Relaxed crystal structures

HfZr3C2 (P-3m1), relaxed in r2SCAN:
{"group": "P-3m1", "cell": {"a": 6.621, "c": 5.42}, "sites": [["Hf", "2d", "1/3", "2/3", 0.2267], ["Zr", "6i", 0.1665, 0.8335, 0.7637], ["C", "1a", 0, 0, 0], ["C", "3e", 0.5, 0, 0]]}

Zr2TiC2 (C2/m), relaxed in r2SCAN:
{"group": "C2/m", "cell": {"a": 10.415, "b": 4.701, "c": 6.449, "beta": 112.71}, "sites": [["Zr", "4i", 0.0167, 0, 0.2512], ["Zr", "4i", 0.3316, 0, 0.9129], ["Ti", "4i", 0.3479, 0, 0.4031], ["C", "4i", 0.1717, 0, 0.0911], ["C", "4i", 0.4962, 0, 0.7346]]}

Zr2CBi (P63/mmc), no spin, relaxed in r2SCAN:
{"group": "P6_3/mmc", "cell": {"a": 3.479, "c": 14.375}, "sites": [["Zr", "4f", "1/3", "2/3", 0.583], ["Bi", "2c", "1/3", "2/3", 0.25], ["C", "2a", 0, 0, 0]]}
